Relaxed structures from a DFT study of MoO2(NH3) adsorbed on Mo/N-terminated β-Mo2N(001)

They can include metastable forms and reference structures, such as a clean host or a free molecule. Learned potentials proposed many of the starting structures, and made any amorphous part.

A slab (H3Mo73N37O2), relaxed in rev-vdW-DF2 with the first 72 atoms held:
115
Lattice="12.0037 0 0 -3.0009 9.0027 0 0 0 27.5" pbc="T T F"
Mo 1.511 1.5 6
Mo 7.512 1.5 6
Mo -1.49 4.501 6
Mo 4.511 4.501 6
Mo 1.51 7.502 6
Mo 7.512 7.502 6
N 0.01 0 6.094
N 6.012 0 6.094
N 3.011 3.001 6.094
N 9.013 3.001 6.094
N 0.01 6.002 6.094
N 6.012 6.002 6.094
Mo 4.511 1.5 6.189
Mo 10.513 1.5 6.189
Mo 1.511 4.501 6.189
Mo 7.512 4.501 6.189
Mo -1.49 7.502 6.189
Mo 4.511 7.502 6.189
Mo 3.011 0 7.997
Mo 9.013 0 7.997
Mo 0.01 3.001 7.997
Mo 6.012 3.001 7.997
Mo 3.011 6.002 7.997
Mo 9.013 6.002 7.997
N 1.511 1.5 8.091
N 7.512 1.5 8.091
N -1.49 4.501 8.091
N 4.511 4.501 8.091
N 1.51 7.502 8.091
N 7.512 7.502 8.091
Mo 0.01 0 8.185
Mo 6.012 0 8.185
Mo 3.011 3.001 8.185
Mo 9.013 3.001 8.185
Mo 0.01 6.002 8.185
Mo 6.012 6.002 8.185
Mo 4.511 1.5 9.993
Mo 10.513 1.5 9.993
Mo 1.511 4.501 9.993
Mo 7.512 4.501 9.993
Mo -1.49 7.502 9.993
Mo 4.511 7.502 9.993
N 3.011 0 10.088
N 9.013 0 10.088
N 0.01 3.001 10.088
N 6.012 3.001 10.088
N 3.011 6.002 10.088
N 9.013 6.002 10.088
Mo 1.511 1.5 10.182
Mo 7.512 1.5 10.182
Mo -1.49 4.501 10.182
Mo 4.511 4.501 10.182
Mo 1.51 7.502 10.182
Mo 7.512 7.502 10.182
Mo 0.01 0 11.99
Mo 6.012 0 11.99
Mo 3.011 3.001 11.99
Mo 9.013 3.001 11.99
Mo 0.01 6.002 11.99
Mo 6.012 6.002 11.99
N 4.511 1.5 12.084
N 10.513 1.5 12.084
N 1.511 4.501 12.084
N 7.512 4.501 12.084
N -1.49 7.502 12.084
N 4.511 7.502 12.084
Mo 3.011 0 12.178
Mo 9.013 0 12.178
Mo 0.01 3.001 12.178
Mo 6.012 3.001 12.178
Mo 3.011 6.002 12.178
Mo 9.013 6.002 12.178
N 5.998 0.012 14.046
N 3.01 3.002 14.05
N 9.017 2.997 14.026
N 6.008 6.009 14.026
Mo 7.523 1.51 14.111
Mo 4.516 4.52 14.103
Mo 10.491 4.491 14.143
N 0.012 6.003 14.055
Mo 7.51 7.472 14.148
N -2.976 8.995 14.053
Mo 1.524 1.492 14.165
Mo 4.454 1.451 14.235
Mo -1.452 7.534 14.245
Mo 1.501 7.515 14.162
Mo 10.507 1.492 14.256
Mo 1.514 4.505 14.26
Mo 7.523 4.512 14.268
Mo 4.513 7.509 14.258
Mo -0.005 0.028 16.042
Mo 3.009 0.001 15.988
Mo 9.01 0.008 15.962
Mo 0.034 3.005 15.967
Mo 2.978 2.985 16.047
Mo 0.034 6.002 16.05
Mo 2.995 5.996 15.968
Mo 3.003 8.967 16.039
Mo 6.088 3.085 16.087
Mo 8.942 5.923 16.065
N 7.501 1.448 16.229
Mo 9.006 3.038 16.174
N 4.451 4.508 16.214
Mo 6.051 6.004 16.174
N -1.434 4.502 16.267
N 1.495 7.51 16.348
N 7.53 7.55 16.279
N 1.509 1.484 16.352
Mo 7.401 4.393 17.875
O 8.819 3.165 18.165
O 6.185 5.82 18.163
N 7.155 4.146 20.115
H 6.39 3.498 20.32
H 8.018 3.767 20.512
H 6.929 5.05 20.538

A slab (H3Mo73N37O2), relaxed in rev-vdW-DF2 with the first 72 atoms held:
115
Lattice="12.0037 0 0 -3.0009 9.0027 0 0 0 27.5" pbc="T T F"
Mo 1.511 1.5 6
Mo 7.512 1.5 6
Mo -1.49 4.501 6
Mo 4.511 4.501 6
Mo 1.51 7.502 6
Mo 7.512 7.502 6
N 0.01 0 6.094
N 6.012 0 6.094
N 3.011 3.001 6.094
N 9.013 3.001 6.094
N 0.01 6.002 6.094
N 6.012 6.002 6.094
Mo 4.511 1.5 6.189
Mo 10.513 1.5 6.189
Mo 1.511 4.501 6.189
Mo 7.512 4.501 6.189
Mo -1.49 7.502 6.189
Mo 4.511 7.502 6.189
Mo 3.011 0 7.997
Mo 9.013 0 7.997
Mo 0.01 3.001 7.997
Mo 6.012 3.001 7.997
Mo 3.011 6.002 7.997
Mo 9.013 6.002 7.997
N 1.511 1.5 8.091
N 7.512 1.5 8.091
N -1.49 4.501 8.091
N 4.511 4.501 8.091
N 1.51 7.502 8.091
N 7.512 7.502 8.091
Mo 0.01 0 8.185
Mo 6.012 0 8.185
Mo 3.011 3.001 8.185
Mo 9.013 3.001 8.185
Mo 0.01 6.002 8.185
Mo 6.012 6.002 8.185
Mo 4.511 1.5 9.993
Mo 10.513 1.5 9.993
Mo 1.511 4.501 9.993
Mo 7.512 4.501 9.993
Mo -1.49 7.502 9.993
Mo 4.511 7.502 9.993
N 3.011 0 10.088
N 9.013 0 10.088
N 0.01 3.001 10.088
N 6.012 3.001 10.088
N 3.011 6.002 10.088
N 9.013 6.002 10.088
Mo 1.511 1.5 10.182
Mo 7.512 1.5 10.182
Mo -1.49 4.501 10.182
Mo 4.511 4.501 10.182
Mo 1.51 7.502 10.182
Mo 7.512 7.502 10.182
Mo 0.01 0 11.99
Mo 6.012 0 11.99
Mo 3.011 3.001 11.99
Mo 9.013 3.001 11.99
Mo 0.01 6.002 11.99
Mo 6.012 6.002 11.99
N 4.511 1.5 12.084
N 10.513 1.5 12.084
N 1.511 4.501 12.084
N 7.512 4.501 12.084
N -1.49 7.502 12.084
N 4.511 7.502 12.084
Mo 3.011 0 12.178
Mo 9.013 0 12.178
Mo 0.01 3.001 12.178
Mo 6.012 3.001 12.178
Mo 3.011 6.002 12.178
Mo 9.013 6.002 12.178
N 6.001 0.008 14.044
N 6.023 5.994 14.044
Mo 7.492 1.492 14.134
N 2.996 3.022 14.05
N 9.028 2.98 14.05
Mo 4.532 4.509 14.134
N 0.01 6.005 14.054
Mo 1.509 7.529 14.135
Mo 7.513 7.476 14.135
N -2.991 9 14.054
Mo 1.496 1.512 14.155
Mo 4.509 1.524 14.249
Mo -1.476 4.489 14.155
Mo 7.515 4.478 14.249
Mo 10.558 1.533 14.259
Mo 1.466 4.469 14.259
Mo -1.49 7.502 14.259
Mo 4.512 7.502 14.26
Mo 0.054 0 16.046
Mo 3.007 0.003 15.978
Mo 0.01 3.001 15.983
Mo 3.02 2.953 16.039
Mo 6.012 3.001 15.978
Mo 9.003 3.049 16.039
Mo -0.034 6.002 16.046
Mo 9.017 5.999 15.978
Mo 3.005 6.006 16.098
Mo 5.942 6.062 16.098
Mo 3.081 8.942 16.097
Mo 6.017 8.999 16.097
N 7.505 1.557 16.265
N 4.519 4.444 16.265
N 1.441 7.532 16.262
N 7.582 7.473 16.262
N 1.502 1.514 16.351
N -1.482 4.488 16.351
Mo 4.515 7.5 17.799
O 3.178 6.178 18.081
O 5.843 8.828 18.081
N 4.522 7.484 20.064
H 3.719 6.945 20.397
H 5.383 7.053 20.411
H 4.483 8.439 20.429
